Relaxed surfaces of NiPd3O8 (C2/m)

Miller indices refer to the conventional cell with roughly a = 8.8 Å, b = 6.1 Å, c = 6.3 Å, beta = 134.4°. A slab's termination, or an adsorbate's site, needn't be the most stable one. Unless it was free, the lattice is the bulk crystal's, which may come from another functional.

A (100) slab (4 Ni, 32 O and 12 Pd atoms), relaxed in r2SCAN:
48
Lattice="6.0535 0 0 0 6.2852 0 0 0 26.258" pbc="T T F"
O 0 3.198 7.125
O 3.027 3.149 7.152
O 1.435 5.234 8.061
O 4.618 5.234 8.061
O 1.42 1.267 8.29
O 4.633 1.267 8.29
Pd 3.027 0.103 8.4
Pd 1.504 3.257 8.377
Pd 4.549 3.257 8.377
Ni 0 0.086 8.512
O 0 3.478 9.616
O 3.027 3.44 9.671
O 3.027 6.044 10.322
O 0 6.059 10.313
O 1.573 1.943 11.207
O 4.481 1.943 11.207
Pd 0 3.132 11.53
Ni 3.027 3.128 11.521
Pd 1.516 6.275 11.582
Pd 4.537 6.275 11.582
O 1.579 4.298 11.849
O 4.474 4.298 11.849
O 3.027 0.263 12.809
O 0 0.216 12.862
O 0 2.744 13.449
O 3.027 2.791 13.396
O 1.448 4.994 14.409
O 4.606 4.994 14.409
Pd 1.51 3.017 14.676
Pd 4.543 3.017 14.676
Ni 0 6.164 14.737
Pd 3.027 6.16 14.728
O 1.454 1.064 15.051
O 4.599 1.064 15.051
O 0 3.248 15.936
O 3.027 3.234 15.945
O 3.027 5.815 16.642
O 0 5.852 16.587
Ni 3.027 2.921 17.746
Pd 0 2.905 17.858
Pd 1.523 6.035 17.881
Pd 4.531 6.035 17.881
O 1.606 1.74 17.968
O 4.447 1.74 17.968
O 1.592 4.058 18.197
O 4.462 4.058 18.197
O 0 6.143 19.105
O 3.027 6.095 19.133

A (10-1) slab (4 Ni, 32 O and 12 Pd atoms), relaxed in r2SCAN with the first 20 atoms held:
48
Lattice="6.0535 0 0 0 6.293 0 0 0 25.9887" pbc="T T F"
O 1.449 0.287 11.07
O 4.604 0.287 11.07
O 0 4.412 11.947
O 3.027 4.365 11.93
Ni 0 0 12.247
Pd 3.027 0 12.247
Pd 1.515 3.147 12.247
Pd 4.539 3.147 12.247
O 0 1.881 12.548
O 3.027 1.928 12.564
O 1.449 6.006 13.425
O 4.604 6.006 13.425
O 1.577 3.478 14.212
O 4.476 3.478 14.212
O 0 1.263 15.072
O 3.027 1.311 15.089
Pd 1.512 0.045 15.389
Pd 4.541 0.045 15.389
Pd 0 3.192 15.389
Ni 3.027 3.192 15.389
O 1.586 4.838 7.401
O 4.467 4.838 7.401
O 1.607 3.566 7.83
O 4.446 3.566 7.83
O 0 1.031 8.561
O 3.027 1.097 8.618
Pd 0 3.05 9.061
Ni 3.027 3.114 9.108
Pd 1.519 6.081 9.085
Pd 4.534 6.081 9.085
O 0 4.925 9.565
O 3.027 4.9 9.585
O 1.577 2.714 10.257
O 4.477 2.714 10.257
O 3.027 5.072 15.74
O 0 5.116 15.77
O 1.597 3.028 16.58
O 4.457 3.028 16.58
O 1.48 0.38 17.389
O 4.574 0.38 17.389
Ni 0 0.166 18.319
Pd 3.027 0.15 18.581
Pd 1.508 3.279 18.59
Pd 4.545 3.279 18.59
O 0 4.654 18.692
O 0 1.952 18.86
O 3.027 4.534 18.858
O 3.027 2.051 19.014

A (20-1) slab (3 Ni, 24 O and 9 Pd atoms), relaxed in r2SCAN with the first 16 atoms held:
36
Lattice="5.4057 0 0 -2.0162 5.0156 0 0 0 27.4598" pbc="T T F"
O 1.394 0.962 11.49
O 3.017 3.364 11.49
O 4.078 0.897 11.576
O 0.405 3.379 11.555
Pd 2.697 0.006 12.657
Pd 4.39 2.511 12.657
O 3.008 1.62 13.738
O 0.287 1.555 13.824
O -0.74 4.153 13.759
O 2.054 4.169 13.824
Ni 5.397 0.006 14.865
Pd 1.686 2.514 14.865
O 1.318 0.859 15.905
O 3.084 3.473 15.905
O 4.111 0.875 15.97
O 0.363 3.408 15.991
O 0.362 3.408 7.205
O 4.094 0.886 7.252
Pd -0.995 2.498 8.279
Pd 0.701 5.007 8.279
O -0.933 4.284 9.047
O 2.811 1.753 9.19
O 0.325 1.702 9.463
O 1.931 4.079 9.463
Pd 5.397 0.006 10.468
Ni 1.692 2.51 10.483
Pd -1.004 2.509 17.07
Pd 0.687 5.011 17.07
O 3.054 1.59 18.247
O 0.355 1.672 18.215
O -0.648 4.091 18.25
O 1.97 4.062 18.215
Pd 5.385 0.014 19.248
Ni 1.735 2.481 19.178
O 1.296 1.086 20.254
O 2.865 3.408 20.254

A (31-1) slab (10 Ni, 80 O and 30 Pd atoms), relaxed in r2SCAN with the first 42 atoms held:
120
Lattice="8.7263 0 0 -0.3926 10.8042 0 0 0 27.0409" pbc="T T F"
O 6.181 2.222 11.185
O 6.182 4.944 11.227
O 5.985 7.624 11.185
O 5.986 10.347 11.227
Pd 7.643 0.971 11.708
Pd 7.447 6.373 11.708
O 0.171 2.438 12.219
O -0.025 7.84 12.219
Pd 2.231 0.086 12.342
O 0.095 5.049 12.283
Pd 2.035 5.488 12.342
O -0.101 10.451 12.283
O 4.17 0.524 12.401
O 3.974 5.926 12.401
O 4.095 3.135 12.465
O 3.898 8.537 12.465
Pd 5.349 4.602 12.976
Pd 5.152 10.004 12.976
O 6.81 0.629 13.457
O 6.811 3.352 13.499
O 6.613 6.031 13.457
O 6.614 8.754 13.499
Ni -0.065 3.716 13.612
Ni -0.261 9.118 13.612
O 1.785 4.079 13.724
O 1.589 9.482 13.724
O 1.983 1.4 13.766
O 1.786 6.802 13.766
Pd 3.247 2.829 14.247
Pd 3.051 8.231 14.247
O 4.622 1.505 14.822
O 4.501 4.296 14.758
O 4.426 6.907 14.822
O 4.305 9.698 14.758
Pd 6.562 1.943 14.881
O 8.501 2.382 14.94
Pd 6.365 7.346 14.881
O 8.304 7.784 14.94
O 8.425 4.993 15.005
O 8.229 10.395 15.005
Pd 1.149 1.058 15.516
Pd 0.953 6.46 15.516
O 1.139 1.054 6.607
O 4.296 2.333 7.069
O 4.125 7.763 7.133
O 0.082 1.296 7.3
O 3.75 5.253 7.392
O 3.512 10.584 7.409
Pd 2.761 1.462 7.741
Pd 2.575 6.922 7.735
Pd 5.444 1.048 7.957
Pd 5.286 6.479 7.977
O 6.708 2.396 8.279
O 6.607 7.765 8.306
O 6.69 5.064 8.414
O 1.426 5.566 8.45
O 6.496 10.467 8.392
O 1.877 3.053 8.592
O 1.671 8.465 8.604
Ni 8.673 0.049 8.692
Ni 8.429 5.427 8.768
O 1.733 0.284 8.904
Pd 3.062 4.556 9.171
Pd 2.888 9.915 9.229
O 4.582 0.597 9.732
O 4.463 3.2 9.685
O 4.418 5.968 9.742
O 4.309 8.576 9.667
O 8.184 9.362 9.747
Pd 6.412 3.585 9.757
O 8.344 3.968 9.838
Pd 6.254 9.003 9.758
O 8.407 1.355 9.926
O 8.275 6.733 9.95
Pd 1.033 2.736 10.424
Pd 0.844 8.145 10.443
O 2.293 4.129 10.935
O 2.289 6.864 10.909
O 2.497 1.503 10.973
O 2.133 9.502 10.982
Ni 4.335 1.881 11.085
Ni 4.146 7.265 11.066
O 2.419 2.503 16.044
O 2.179 7.932 16.007
Ni 4.465 0.152 16.146
O 2.413 5.213 16.056
Ni 4.256 5.568 16.149
O 2.23 10.629 16.071
O 6.311 0.549 16.265
O 6.311 3.258 16.309
O 6.095 5.971 16.286
O 6.125 8.654 16.309
Pd 7.506 4.699 16.791
Pd 7.326 10.088 16.798
O 0.288 0.727 17.299
O 0.184 3.46 17.314
O 0.086 6.125 17.291
O 0.009 8.865 17.336
Pd 2.116 3.89 17.488
O 4.075 4.251 17.522
O 4.054 6.824 17.478
Pd 1.946 9.282 17.481
O 3.901 9.598 17.496
O 4.504 1.224 17.663
Pd 5.488 2.926 18.063
Pd 5.321 8.273 18.058
Ni -0.07 2.056 18.435
Ni -0.23 7.446 18.445
O 6.561 4.517 18.484
O 6.394 9.874 18.489
O 7.025 1.988 18.839
O 6.852 7.33 18.823
O 1.672 2.447 18.884
O 1.521 7.821 18.864
O 1.96 5.082 18.999
O 1.792 10.494 18.97
Pd 3.217 1.256 19.128
Pd 3.064 6.588 19.183
O 4.425 2.635 19.687
O 4.312 7.925 19.709
